Relaxed surfaces of InSi18As6 (P1)

Miller indices refer to the conventional cell with roughly a = 8.6 Å, b = 8.6 Å, c = 8.6 Å, alpha = 107.5°, beta = 107.5°, gamma = 107.5°. A slab's termination, or an adsorbate's site, needn't be the most stable one. Unless it was free, the lattice is the bulk crystal's, which may come from another functional.

A (1-10) slab (12 As, 2 In and 36 Si atoms), relaxed in r2SCAN with the first 19 atoms held:
50
Lattice="8.6331 0 0 -3.4045 8.8521 0 0 0 27.7346" pbc="T T F"
As 7.05 1.828 11.267
Si 4.473 8.413 11.399
Si 0.094 3.38 11.972
Si -0.783 5.566 12.032
Si 3.311 0.374 12.472
Si 0.921 7.125 12.509
In 5.059 2.122 12.959
As 4.123 4.509 13.172
Si 6.071 5.807 13.552
Si 5.206 8.001 13.609
Si 1.677 0.656 14.126
As 1.017 2.973 14.135
As 1.843 6.447 14.622
Si 3.482 8.088 15.225
As 6.112 1.507 15.297
Si -0.771 3.08 15.716
Si -1.707 5.247 15.69
Si 0.029 6.829 16.111
Si 2.628 0.184 16.242
As 3.63 6.854 7.527
As -0.449 2.176 7.585
Si 3.316 4.622 7.718
As -0.064 6.017 8.08
Si 1.01 3.9 8.41
Si 4.43 0.878 8.637
Si 1.705 7.485 8.746
Si 6.289 2.352 9.039
Si 5.215 4.492 9.213
As -2.578 8.357 9.569
Si -1.685 6.095 9.829
Si 2.679 0.971 10.279
Si 1.865 3.204 10.478
Si 3.572 4.779 10.91
Si 2.641 6.973 10.861
As 3.442 3.878 16.404
Si 4.337 1.706 16.961
Si 5.162 5.343 17.242
Si 4.324 7.568 17.37
Si 0.853 0.327 17.815
Si 0.1 2.572 17.852
Si 1.974 4.015 18.324
As 0.936 6.242 18.289
Si 5.456 0.903 19.005
Si 2.792 7.548 19.184
Si 6.974 2.607 19.418
Si 5.564 4.462 19.4
Si 3.436 1.646 19.789
In -1.4 6.51 19.771
As 1.529 0.259 20.129
Si 3.341 3.898 20.277

A (100) slab (12 As, 2 In and 36 Si atoms), relaxed in r2SCAN with the first 21 atoms held:
50
Lattice="8.6429 0 0 -2.6237 8.2247 0 0 0 28.9887" pbc="T T F"
Si 6.021 6.439 11.375
Si 2.589 8.014 11.941
As 2.687 3.608 11.974
Si 1.845 1.435 12.448
Si -0.879 5.199 12.453
As 4.149 6.468 12.835
Si 6.915 3.121 13.147
Si 3.518 0.147 13.559
As 0.14 1.957 14.081
Si 0.076 6.285 14.341
As 5.101 3.511 14.648
In 5.253 7.803 14.738
As 1.973 5.048 15.18
Si 4.317 1.385 15.404
Si -1.575 6.547 15.954
Si 0.938 3.08 16.066
As 5.988 0.08 16.508
Si 6.089 4.519 16.601
Si 2.627 1.718 16.995
Si 2.521 6.175 17.217
Si -0.853 3.278 17.597
As -1.524 7.219 7.357
As 7.38 0.045 7.695
In 2.593 3.942 7.79
Si 6.687 4.88 7.864
Si 3.974 1.758 8.238
Si 3.468 6.383 8.643
As -0.053 3.692 8.858
Si -0.074 8.222 9.05
Si 7.78 1.489 9.643
Si 5.18 5.133 9.634
Si 1.64 6.875 10.07
Si 4.296 3.034 10.243
Si 0.881 0.293 10.668
Si 0.837 4.744 10.855
Si 6.073 1.879 11.275
Si -0.935 7.876 17.746
Si 4.343 4.922 18.09
Si 6.939 1.214 18.399
Si 0.728 6.568 18.725
Si 3.469 2.897 18.9
As 0.047 0.023 19.502
Si -0.004 4.468 19.52
Si 5.24 5.993 19.944
Si 5.207 1.655 20.008
Si 2.082 7.593 20.251
As 2.019 3.733 20.67
Si 6.979 4.928 21.15
Si 6.999 2.643 21.185
As 3.255 5.901 21.377

A (010) slab (12 As, 2 In and 36 Si atoms), relaxed in r2SCAN with the first 21 atoms held:
50
Lattice="8.6331 0 0 -2.6018 8.2553 0 0 0 29.0918" pbc="T T F"
Si 5.984 1.967 11.451
Si 5.965 6.51 11.702
As 2.62 3.657 12.215
Si 2.649 8.138 12.294
Si -0.93 5.203 12.651
Si 1.699 1.511 12.781
Si 6.848 3.1 13.33
As 4.21 6.664 13.353
Si 3.44 0.218 13.771
Si -0.005 1.949 14.352
Si 0.007 6.392 14.463
As 4.901 3.479 14.629
Si 5.117 8.143 15
As 1.795 5.118 15.405
Si 4.305 1.404 15.618
As -1.743 6.887 16.013
Si 0.872 3.076 16.226
Si 6.008 0.14 16.619
In 5.837 4.585 16.755
Si 2.593 1.837 17.238
Si 2.455 6.358 17.362
As -1.807 7.134 7.428
Si 2.12 4.218 7.607
As 4.579 8.187 7.929
As 3.717 2.443 8.274
Si 6.962 5.208 8.695
Si 3.364 6.161 8.834
Si 0.122 3.729 9.042
In 2.455 0.269 9.132
Si 7.705 1.549 9.826
Si 5.076 5.153 10.016
As 1.729 6.916 10.402
Si 4.171 3.082 10.499
Si 0.714 0.375 11.007
Si 0.787 4.777 11.071
As -0.753 3.323 17.931
Si -0.99 8.045 17.956
Si 4.088 5.095 18.467
Si 6.845 1.226 18.582
Si 0.711 6.737 18.889
Si 3.378 2.996 19.182
As 0.005 0.122 19.718
Si 0.025 4.661 19.816
Si 5.101 1.669 20.175
Si 5.284 6.129 20.25
Si 3.048 6.103 20.818
Si 1.55 7.822 20.794
As 1.985 3.882 20.989
Si 6.913 4.837 21.332
Si 6.896 2.551 21.393

A (10-1) slab (12 As, 2 In and 36 Si atoms), relaxed in r2SCAN with the first 19 atoms held:
50
Lattice="8.6429 0 0 3.4783 8.8234 0 0 0 27.7948" pbc="T T F"
Si 4.317 8.513 11.401
Si 3.518 6.292 11.471
Si 8.645 3.415 11.95
Si 7.792 1.215 11.963
In 7.876 6.989 12.579
As 6.772 4.668 12.701
Si 3.49 2.124 13.137
As 5.988 8.757 13.093
Si 1.745 3.671 13.573
Si 2.7 5.847 13.654
Si 6.946 0.739 14.141
Si 9.691 7.353 14.289
As 5.311 2.42 14.667
As 4.596 5.902 15.148
Si 5.145 8.227 15.274
Si 9.538 3.156 15.702
Si 8.642 0.977 15.762
As 7.725 4.635 16.169
Si 8.713 6.826 16.35
Si 4.119 2.575 7.458
As 11.103 6.324 7.488
Si 4.124 4.812 7.875
As 6.388 1.816 8.101
Si 7.007 7.774 8.389
Si 7.484 3.78 8.732
Si 6.126 5.613 8.777
As 1.597 0.175 9.201
Si 2.639 2.323 9.326
Si 10.496 6.11 9.719
Si 9.564 3.92 9.805
As 8.708 7.685 10.176
Si 6.034 1.106 10.371
Si 5.245 4.724 10.883
Si 4.276 2.544 10.977
Si 4.431 1.693 16.74
Si 6.923 8.344 16.887
As 2.727 3.307 17.188
Si 3.689 5.499 17.316
Si 10.574 6.995 17.837
Si 7.775 0.436 17.919
Si 7.021 4.193 18.44
Si 6.042 1.974 18.472
Si 5.749 7.677 18.925
Si 5.132 5.438 19.163
Si 9.214 6.51 19.601
As 0.628 0.334 19.742
In 2.103 2.585 19.704
Si 7.77 8.338 19.812
As 8.657 4.357 20.267
Si 4.618 1.705 20.374

A (100) slab (12 As, 2 In and 36 Si atoms), relaxed in r2SCAN with the first 21 atoms held:
50
Lattice="8.6429 0 0 -2.6237 8.2247 0 0 0 29.036" pbc="T T F"
Si 6.018 1.914 11.639
Si 6.021 6.439 11.682
Si 2.589 8.014 12.249
As 2.687 3.608 12.281
Si 1.845 1.435 12.755
Si -0.879 5.199 12.761
As 4.149 6.468 13.143
Si 6.915 3.121 13.454
Si 3.518 0.147 13.866
As 0.14 1.957 14.388
Si 0.076 6.285 14.648
As 5.101 3.511 14.955
In 5.253 7.803 15.045
As 1.973 5.048 15.487
Si 4.317 1.385 15.711
Si -1.575 6.547 16.261
Si 0.938 3.08 16.373
As 5.988 0.08 16.816
Si 6.089 4.519 16.908
Si 2.627 1.718 17.303
Si 2.521 6.175 17.524
As -0.503 6.313 7.351
In 1.93 4.684 7.617
As 7.133 0.45 8.064
Si 5.671 2.357 8.099
Si 6.825 4.529 8.424
Si 3.374 2.16 8.462
Si 3.458 6.581 8.863
Si -0.026 7.997 9.156
As 0.04 3.49 9.422
Si 5.144 5.271 9.867
Si 7.787 1.421 10.155
Si 1.693 6.904 10.388
Si 4.285 3.136 10.478
Si 0.979 0.194 10.913
Si 0.866 4.794 11.226
Si -0.791 3.276 17.939
Si -0.919 7.868 18.067
Si 4.332 4.937 18.355
Si 6.971 1.175 18.713
Si 0.77 6.645 19.113
Si 3.493 2.932 19.172
As -2.554 8.156 19.827
Si -0.032 4.496 19.853
Si 5.306 5.835 20.247
Si 5.4 1.97 20.291
Si 2.297 7.809 20.447
As 2.06 3.788 20.951
Si 6.693 4.155 21.334
As 3.283 5.985 21.614

A (01-1) slab (12 As, 2 In and 36 Si atoms), relaxed in r2SCAN with the first 19 atoms held:
50
Lattice="8.6556 0 0 -3.5234 8.8055 0 0 0 27.8667" pbc="T T F"
Si -0.03 3.403 11.463
Si -0.851 5.613 11.452
As 3.569 0.504 11.892
Si 0.921 7.077 12.008
Si 5.3 2.06 12.466
As 4.162 4.151 12.7
Si 6.037 5.604 13.022
As 5.015 7.794 13.052
As 0.917 3.229 13.63
In 1.69 0.777 13.722
As 1.772 6.401 14.145
Si 6.055 1.515 14.644
Si 3.317 8.105 14.745
Si -0.883 3.025 15.166
Si -1.755 5.217 15.184
Si 0.002 6.732 15.736
Si 2.722 0.108 15.922
As 3.413 3.885 16.135
Si 4.398 1.694 16.326
As -0.682 1.903 7.541
Si -0.172 5.934 7.47
Si 4.309 0.796 8.024
Si 0.344 3.819 8.28
Si 1.173 7.413 8.65
Si 5.169 4.546 8.661
Si 5.993 2.327 8.767
As -2.694 8.296 9.133
Si -1.728 6.001 9.267
Si 2.654 0.946 9.691
Si 1.822 3.175 9.948
Si 3.607 4.65 10.396
Si 2.652 6.826 10.356
Si 4.294 8.434 10.848
Si 6.977 1.846 10.856
Si 5.184 5.361 16.798
Si 4.321 7.573 16.855
Si -0.023 2.487 17.331
Si 0.943 0.297 17.415
Si 1.742 3.989 17.852
Si 0.891 6.217 17.856
Si 5.41 1.246 18.423
Si 2.572 7.788 18.452
As 6.274 4.853 18.902
Si 7.18 2.621 19.227
Si 3.326 1.331 19.449
Si -0.644 6.371 19.654
As -1.827 8.491 19.667
As 2.237 3.279 20.121
In 3.981 5.255 20.172
As 3.218 7.629 20.689

A (11-1) slab (18 As, 3 In and 54 Si atoms), relaxed in r2SCAN with the first 31 atoms held:
75
Lattice="10.192 0 0 0.729 10.1978 0 0 0 29.3152" pbc="T T F"
Si 4.394 8.513 11.491
As 6.766 1.726 11.791
Si 8.081 9.581 11.916
As 10.343 2.768 12.284
As 3.601 4.286 12.601
In 4.311 1.75 12.732
Si 7.246 5.38 13.023
Si 8.144 3.195 13.127
Si 0.74 6.666 13.419
Si 1.385 4.413 13.506
Si 4.422 7.849 13.793
Si 5.089 5.579 13.972
Si 8.03 8.961 14.22
Si 8.742 6.702 14.277
As 0.758 0.044 14.44
Si 2.243 7.989 14.661
Si 4.369 1.142 15.177
Si 5.863 9.146 15.171
Si 8.043 2.403 15.349
Si 8.772 0.175 15.411
Si 1.475 3.599 15.729
Si 2.155 1.339 15.915
Si 5.85 2.577 16.268
As 5.244 4.902 16.266
As 8.415 5.88 16.478
Si 9.498 3.77 16.605
As 2.408 7.182 16.906
Si 2.994 4.839 17.031
As 5.984 8.223 17.399
As 9.434 9.742 17.715
In 10.144 7.206 17.847
As 4.963 7.726 7.048
As 8.66 9.317 7.287
In 10.369 7.349 7.904
Si 2.882 8.069 8.132
Si 2.86 1.884 8.335
Si 6.45 9.002 8.37
Si 8.75 2.507 8.475
Si 1.478 0.048 8.65
Si 9.291 0.283 8.943
Si 4.924 0.986 8.922
Si 2.06 3.9 8.909
As 5.817 4.796 9.291
Si 6.637 2.54 9.56
Si 9.488 5.877 9.913
Si 10.167 3.651 9.995
Si 3.638 4.963 10.267
Si 2.89 7.181 10.303
Si 6.568 8.281 10.616
As 3.159 0.518 10.667
Si 7.279 6.049 10.743
Si 0.69 7.299 11.179
As 10.319 9.63 11.202
Si 2.21 0.674 18.182
Si 3.795 8.64 18.222
Si 5.758 1.909 18.481
Si 10.197 0.89 18.948
Si 9.361 3.103 18.9
Si 6.964 9.854 18.98
Si 2.957 4.39 19.344
Si 3.64 2.135 19.413
As 6.419 5.476 19.643
Si 7.124 3.22 19.816
Si 0.708 4.512 19.911
Si 3.578 7.778 20.383
Si 9.98 6.485 20.538
Si 1.274 8.183 20.685
Si 5.205 9.44 20.795
Si 4.313 5.544 20.924
Si 7.638 0.072 21.02
As 10.011 0.173 21.217
Si 7.819 6.268 21.424
Si 7.148 8.421 21.447
As 4.199 1.452 21.674
As 6.696 2.068 21.9

A (11-1) slab (24 As, 4 In and 72 Si atoms), relaxed in r2SCAN with the first 31 atoms held:
100
Lattice="10.192 0 0 0.729 10.1978 0 0 0 34.4297" pbc="T T F"
Si 8.03 8.961 14.22
Si 8.742 6.702 14.277
As 0.758 0.044 14.44
Si 2.243 7.989 14.661
Si 4.369 1.142 15.177
Si 5.863 9.146 15.171
Si 8.043 2.403 15.349
Si 8.772 0.175 15.411
Si 1.475 3.599 15.729
Si 2.155 1.339 15.915
Si 5.85 2.577 16.268
As 5.244 4.902 16.266
As 8.415 5.88 16.478
Si 9.498 3.77 16.605
As 2.408 7.182 16.906
Si 2.994 4.839 17.031
As 5.984 8.223 17.399
As 9.434 9.742 17.715
In 10.144 7.206 17.847
Si 2.158 0.638 18.137
Si 3.785 8.651 18.242
Si 5.845 1.924 18.534
Si 7.218 9.869 18.621
Si 9.527 3.107 18.907
Si 10.193 0.837 19.087
Si 2.942 4.219 19.334
Si 3.654 1.96 19.392
As 6.592 5.5 19.555
Si 7.348 3.247 19.776
Si 0.775 4.403 20.285
Si 10.203 6.597 20.291
As 5.026 7.669 7.106
As 8.705 9.354 7.282
In 10.43 7.396 7.876
Si 2.932 8.095 8.12
Si 2.906 1.883 8.367
Si 6.5 9.014 8.356
Si 8.758 2.504 8.503
Si 1.522 0.06 8.674
Si 2.094 3.931 8.809
Si 4.972 0.983 8.948
Si 9.334 0.289 8.965
As 5.857 4.782 9.242
Si 6.669 2.534 9.623
Si 10.221 3.696 9.933
Si 9.551 5.916 9.88
Si 3.658 4.991 10.17
Si 2.916 7.2 10.284
Si 6.671 8.276 10.592
As 3.239 0.455 10.68
Si 7.334 6.038 10.676
Si 0.723 7.317 11.205
As 10.349 9.653 11.232
Si 4.516 8.423 11.462
As 6.742 1.74 11.878
Si 8.103 9.602 11.949
As 0.204 2.839 12.214
As 3.603 4.358 12.52
In 4.229 1.828 12.73
Si 7.305 5.363 12.939
Si 8.193 3.173 13.122
Si 0.733 6.654 13.45
Si 1.42 4.423 13.503
Si 4.434 7.866 13.785
Si 5.127 5.575 13.923
Si 3.686 7.851 20.443
Si 4.433 5.609 20.536
Si 7.265 9.05 20.86
Si 7.982 6.786 21.062
Si 1.484 8.048 21.306
As 0.113 0.159 21.362
As 3.363 1.185 21.648
Si 5.079 9.232 21.756
As 7.398 2.433 21.993
Si 8.043 0.12 22.157
As 0.869 3.46 22.528
As 4.122 5.073 22.776
In 5.008 2.611 23.197
Si 8.84 3.859 23.279
Si 7.956 6.085 23.31
Si 1.353 7.378 23.516
Si 5.707 6.299 24.04
Si 1.745 5.128 24.083
Si 5.023 8.559 24.064
Si 9.433 7.554 24.49
Si 8.62 9.766 24.465
Si 2.778 8.561 24.918
As 1.279 0.63 24.952
Si 8.645 3.068 25.468
Si 6.522 9.587 25.54
Si 4.929 1.516 25.718
Si 6.295 3.332 25.735
Si 9.286 0.816 25.918
Si 10.397 4.58 25.995
Si 2.686 2.03 26.098
Si 3.07 5.151 26.084
As 5.451 5.468 26.268
As 10.001 6.844 26.738
As 2.319 7.311 26.921
Si 1.862 3.67 27.455

A (001) slab (12 As, 2 In and 36 Si atoms), relaxed in r2SCAN with the first 20 atoms held:
50
Lattice="8.6429 0 0 2.541 8.2743 0 0 0 28.8352" pbc="T T F"
Si 6.858 0.573 11.389
As 5.228 4.624 11.929
Si 9.456 3.356 11.991
Si 7.709 7.552 12.371
Si 3.408 6.073 12.505
As 7.642 2.166 12.987
Si 3.479 0.7 13.204
Si 1.662 4.872 13.573
Si 4.229 7.675 14.038
Si 8.562 6.378 14.232
As 4.514 2.344 14.603
Si 8.63 0.833 14.734
As 6.69 5.07 14.883
Si 2.617 3.631 15.363
Si 9.419 7.912 15.786
Si 5.13 6.54 15.898
Si 0.966 2.286 16.289
Si 5.062 0.985 16.494
In 7.794 3.922 16.904
Si 3.436 5.231 16.913
As 9.888 7.543 7.206
As 8.69 1.433 7.32
Si 5.827 4.878 7.571
Si 5.246 0.271 7.752
Si 7.358 3.143 8.561
Si 3.853 4.69 8.722
Si 6.29 6.963 8.656
Si 10.4 5.891 9.01
In 1.727 0.322 9.082
Si 5.899 1.633 9.562
Si 8.628 4.521 10.049
Si 4.277 3.113 10.325
Si 6.871 6.016 10.746
As 2.506 7.348 10.717
As 2.538 1.861 11.292
Si 10.458 6.861 17.642
Si 5.924 7.983 17.555
As 5.886 2.531 18.053
Si 1.702 1.213 18.238
As 8.706 5.671 18.716
Si 4.229 4.045 18.85
Si 6.781 6.875 19.444
As 2.588 8.245 19.425
Si 2.5 2.721 19.885
Si 6.763 1.42 19.998
Si 9.052 3.839 20.11
As 5.484 5.175 20.584
Si 4.95 0.302 20.9
Si 7.098 3.43 21.259
Si 4.101 2.296 21.564

A (1-11) slab (18 As, 3 In and 54 Si atoms), relaxed in r2SCAN with the first 32 atoms held:
75
Lattice="10.192 0 0 -0.7457 10.2539 0 0 0 29.4733" pbc="T T F"
Si 8.009 6.509 11.725
As -0.004 7.486 11.663
Si 1.396 3.757 11.998
Si 9.431 2.796 12.13
As 2.565 0.275 12.257
Si 3.607 6.675 12.706
Si 1.393 5.925 12.852
Si 2.892 2.413 13.229
Si 5.082 3.272 13.253
In 3.549 9.071 13.483
As 6.004 10.012 13.525
Si 7.28 6.416 13.953
Si 5.087 5.487 14.062
Si 8.764 2.817 14.407
Si 6.585 1.941 14.487
As -0.612 9.447 14.53
Si 7.381 8.577 14.897
Si 0.713 5.953 15.12
Si 8.736 5.067 15.229
Si 2.18 2.314 15.487
Si 0.013 1.352 15.605
As 2.839 9.026 16.023
Si 0.622 8.114 16.086
Si 2.231 4.568 16.266
As 4.482 5.327 16.382
As 5.829 2.005 16.749
Si 3.651 1.027 16.812
Si 6.483 8.529 17.084
Si 4.326 7.568 17.217
As 7.653 5.047 17.343
Si 9.44 1.194 17.793
Si 7.226 0.443 17.938
As 6.555 6.063 7.417
Si 6.702 0.172 7.834
Si 8.375 1.703 8.222
As 0.942 5.171 8.182
Si 7.135 8.227 8.246
In 8.539 4.422 8.26
Si 2.331 1.675 8.548
Si 9.341 8.724 8.737
Si 0.202 0.785 9.002
Si 2.905 8.31 9.297
As 4.464 4.709 9.45
Si 0.825 7.218 9.378
Si 2.145 3.745 9.705
Si 5.804 1.061 9.941
Si 3.55 0.311 10.071
Si 4.339 6.88 10.498
Si 6.524 7.845 10.508
Si 5.752 3.292 10.933
As 7.95 4.251 10.903
Si 6.577 10.093 11.239
As 9.569 0.574 11.318
Si 7.998 7.184 18.294
Si 0.018 7.997 18.374
As 1.508 4.442 18.475
In 9.05 3.524 18.967
Si 2.996 0.888 19.097
Si 0.029 10.248 19.113
Si 3.592 7.669 19.48
Si 1.517 6.542 19.555
Si 2.828 3.129 19.935
Si 6.379 0.389 20.184
As 5.023 4.01 20.283
Si 5.215 6.237 20.389
Si 6.957 2.667 20.587
Si 7.412 6.988 20.59
Si 3.477 9.779 20.624
Si 7.373 9.333 21.014
Si 8.94 5.157 21.122
As 0.025 0.06 21.414
Si 9.902 2.451 21.485
As 0.926 5.88 21.807
Si 1.675 3.571 21.944
As 8.022 3.428 22.61

A (1-11) slab (24 As, 4 In and 72 Si atoms), relaxed in r2SCAN with the first 32 atoms held:
100
Lattice="10.192 0 0 -0.7457 10.2539 0 0 0 34.5598" pbc="T T F"
Si 5.087 5.487 14.062
Si 8.764 2.817 14.407
Si 6.585 1.941 14.487
As -0.612 9.447 14.53
Si 7.381 8.577 14.897
Si 0.713 5.953 15.12
Si 8.736 5.067 15.229
Si 2.18 2.314 15.487
Si 0.013 1.352 15.605
As 2.839 9.026 16.023
Si 0.622 8.114 16.086
Si 2.231 4.568 16.266
As 4.482 5.327 16.382
As 5.829 2.005 16.749
Si 3.651 1.027 16.812
Si 6.483 8.529 17.084
Si 4.326 7.568 17.217
As 7.653 5.047 17.343
Si 9.44 1.194 17.793
Si 7.226 0.443 17.938
Si 7.98 7.185 18.316
Si -0.022 8.044 18.339
In 9.382 3.59 18.57
As 1.645 4.53 18.611
Si 2.922 0.934 19.039
Si 0.729 0.005 19.148
Si 3.66 7.589 19.494
As 5.222 3.966 19.616
Si 1.481 6.713 19.573
Si 3.023 3.095 19.984
Si 6.546 0.471 20.206
Si 3.631 9.839 20.316
As 6.589 6.064 7.426
Si 6.739 0.156 7.849
As 0.968 5.175 8.132
In 8.577 4.412 8.247
Si 8.406 1.689 8.255
Si 7.163 8.218 8.288
Si 2.339 1.644 8.528
Si 9.374 8.709 8.779
Si 0.219 0.773 9.058
Si 2.972 8.31 9.173
Si 0.892 7.216 9.345
As 4.498 4.733 9.405
Si 2.182 3.743 9.63
Si 5.829 1.037 9.944
Si 3.578 0.284 10.038
Si 4.348 6.901 10.476
Si 6.542 7.849 10.551
Si 5.767 3.288 10.874
As 7.956 4.26 10.885
Si 6.574 10.094 11.313
As 9.561 0.616 11.377
As 0.008 7.473 11.619
Si 8.033 6.485 11.739
Si 1.432 3.781 11.909
Si 9.441 2.863 12.13
As 2.588 0.316 12.216
Si 3.626 6.667 12.678
Si 1.405 5.922 12.832
Si 2.887 2.437 13.207
Si 5.1 3.266 13.173
In 3.497 9.066 13.449
As 5.966 10.001 13.613
Si 7.279 6.406 13.953
Si 7.272 7.066 20.566
Si 5.084 6.141 20.743
As 8.679 3.558 21.113
Si 6.474 2.632 21.202
Si 7.317 9.327 21.313
As -0.632 10.094 21.452
As 0.732 6.745 21.848
Si 8.73 5.805 21.965
Si 2.12 3.036 22.168
Si -0.047 2.076 22.321
As 2.524 9.813 22.379
Si 4.309 6.003 22.949
Si 2.106 5.173 23.066
Si 3.62 1.675 23.381
Si 5.826 2.518 23.469
As 6.586 9.195 23.534
In 3.906 8.333 24.07
Si 5.83 4.766 24.247
Si 8.06 5.627 24.227
Si 7.327 1.048 24.625
Si 9.414 2.155 24.586
Si 7.91 7.882 25.008
Si 0.911 0.688 25.278
Si 1.349 5.08 25.302
Si 3.031 1.533 25.687
Si 9.347 4.28 25.712
Si 1.807 7.393 25.677
As -0.16 8.747 25.673
Si 3.749 9.921 26.212
As 5.11 4.746 26.541
Si 2.896 3.799 26.559
Si 4.787 7.099 26.648
As 6.695 0.379 26.861
Si 6.686 8.326 26.955
As 2.906 8.144 27.692

A (-111) slab (18 As, 3 In and 54 Si atoms), relaxed in r2SCAN with the first 32 atoms held:
75
Lattice="10.2238 0 0 -0.7649 10.2524 0 0 0 29.246" pbc="T T F"
Si 2.166 6.826 11.56
Si 2.971 9.054 11.558
As 8.792 8.144 11.933
Si 6.588 1.207 12.241
Si 5.172 9.195 12.353
As 2.007 0.096 12.586
Si 2.918 2.332 12.622
As 8.865 1.26 13.009
Si 9.529 3.563 13.057
Si 5.051 2.388 13.539
In 5.654 4.834 13.475
Si 2.182 6.099 13.79
Si 1.522 3.798 13.87
Si 8.767 7.323 14.176
As 8.133 5.025 14.353
Si 5.052 8.487 14.593
Si 1.511 9.658 14.861
As 4.209 6.31 15.009
Si 0.714 7.445 15.056
Si 8.642 0.649 15.296
Si 7.254 8.603 15.459
Si 5.091 1.801 15.806
Si 3.626 9.833 15.904
As 0.713 0.824 16.038
Si 1.506 3.079 16.107
Si 7.297 2.044 16.631
Si 8.102 4.271 16.629
As 3.699 3.361 17.005
Si 0.731 6.676 17.313
Si 0.079 4.412 17.424
As 6.373 5.566 17.657
Si 7.284 7.802 17.693
Si -0.03 3.87 7.345
As 7.827 4.704 7.581
Si 4.223 8.432 7.68
Si 1.267 5.696 7.814
As 3.607 6.029 7.931
Si 7.946 6.971 8.173
Si 7.892 0.711 8.491
Si -0.068 7.436 8.452
Si 6.402 8.644 8.708
Si 4.384 1.979 8.816
In 0.624 9.819 8.84
As 3.15 9.895 9.312
Si 0.593 3.081 9.53
As 9.801 0.954 9.906
Si 7.344 4.12 9.878
Si 6.455 1.922 9.967
Si 3.483 5.364 10.208
Si 2.872 3.054 10.341
Si -0.046 6.63 10.728
Si 9.446 4.402 10.884
As 5.779 5.594 10.954
Si 6.599 7.849 10.962
Si 3.693 9.159 18.108
As 2.692 7.055 18.619
Si 9.404 7.809 18.625
In 0.753 0.073 18.703
Si 7.313 1.339 18.899
Si 5.893 9.265 18.89
Si 3.821 2.638 19.316
As 3.302 0.305 19.608
Si 0.164 3.748 19.681
Si 6.669 4.89 19.946
As 9.36 1.56 20.142
Si 5.951 2.663 20.294
Si 8.934 5.464 20.36
Si 3.065 5.705 20.715
Si 2.251 3.562 20.804
Si 1.877 7.701 20.945
Si 9.55 7.57 21.03
Si 5.602 8.473 21.069
As 5.288 6.118 21.455
Si 3.297 9.509 21.741
As 7.867 9.094 21.913

A (-111) slab (24 As, 4 In and 72 Si atoms), relaxed in r2SCAN with the first 31 atoms held:
100
Lattice="10.2238 0 0 -0.7649 10.2524 0 0 0 34.3174" pbc="T T F"
Si 8.767 7.323 14.176
As 8.133 5.025 14.353
Si 5.052 8.487 14.593
Si 1.511 9.658 14.861
As 4.209 6.31 15.009
Si 0.714 7.445 15.056
Si 8.642 0.649 15.296
Si 7.254 8.603 15.459
Si 5.091 1.801 15.806
Si 3.626 9.833 15.904
As 0.713 0.824 16.038
Si 1.506 3.079 16.107
Si 7.297 2.044 16.631
Si 8.102 4.271 16.629
As 3.699 3.361 17.005
Si 0.731 6.676 17.313
Si 0.079 4.412 17.424
As 6.373 5.566 17.657
Si 7.284 7.802 17.693
As 3.007 6.73 18.081
Si 3.671 9.032 18.129
In 0.561 0.051 18.546
Si 9.418 7.858 18.61
Si 7.313 1.317 18.861
Si 5.888 9.267 18.941
Si 3.674 2.54 19.248
As 3.041 0.242 19.425
Si -0.041 3.704 19.665
Si 6.642 4.875 19.933
As 9.34 1.527 20.08
Si 5.845 2.662 20.127
Si -0.024 3.885 7.335
As 7.837 4.716 7.57
Si 4.249 8.444 7.657
Si 1.271 5.714 7.818
As 3.614 6.045 7.908
Si 7.951 6.988 8.178
Si 7.915 0.746 8.407
Si -0.064 7.452 8.462
Si 6.418 8.679 8.7
Si 4.397 2 8.78
In 0.621 9.843 8.822
As 3.158 9.919 9.267
Si 0.591 3.09 9.518
As 9.798 0.967 9.896
Si 6.479 1.932 9.913
Si 7.373 4.128 9.862
Si 3.5 5.367 10.178
Si 2.873 3.064 10.295
Si -0.032 6.665 10.737
Si 9.47 4.427 10.891
As 5.794 5.593 10.93
Si 6.597 7.85 10.934
Si 2.205 6.836 11.529
Si 3.013 9.078 11.506
As 8.76 8.162 11.945
Si 6.582 1.231 12.181
Si 5.202 9.196 12.339
As 2.03 0.078 12.584
Si 2.9 2.34 12.567
As 8.847 1.298 13.008
Si 9.546 3.597 13.083
In 5.65 4.828 13.443
Si 5.036 2.374 13.521
Si 2.189 6.106 13.766
Si 1.54 3.791 13.875
Si 2.854 6.121 20.395
Si 2.167 3.838 20.519
Si 8.757 5.078 20.927
Si 9.483 7.296 20.896
Si 5.916 8.454 21.156
As 5.112 6.192 21.267
Si 2.255 9.734 21.709
Si 1.481 7.477 21.766
As 8.068 8.789 22.103
Si 5.836 1.842 22.366
Si 4.502 9.808 22.448
As 1.227 0.779 22.633
Si 2.131 3.004 22.722
Si 8.793 4.382 23.149
As 7.777 2.287 23.686
Si 4.228 2.85 23.723
Si 0.766 4.465 23.959
In 5.064 5.397 24.003
Si 1.441 6.788 24.02
Si 8.187 8.085 24.424
As 7.668 5.748 24.711
Si 4.53 9.223 24.708
Si 1.563 0.119 24.933
Si 3.842 0.761 25.294
As 3.475 7.066 25.283
Si 0.099 8.146 25.408
Si 8.192 0.914 25.762
Si 6.595 9.036 25.865
Si 7.001 2.908 26.042
Si 0.504 3.658 26.134
Si 4.432 2.769 26.227
As 0.194 1.304 26.487
Si 8.448 4.693 26.824
As 2.765 4.292 27.006
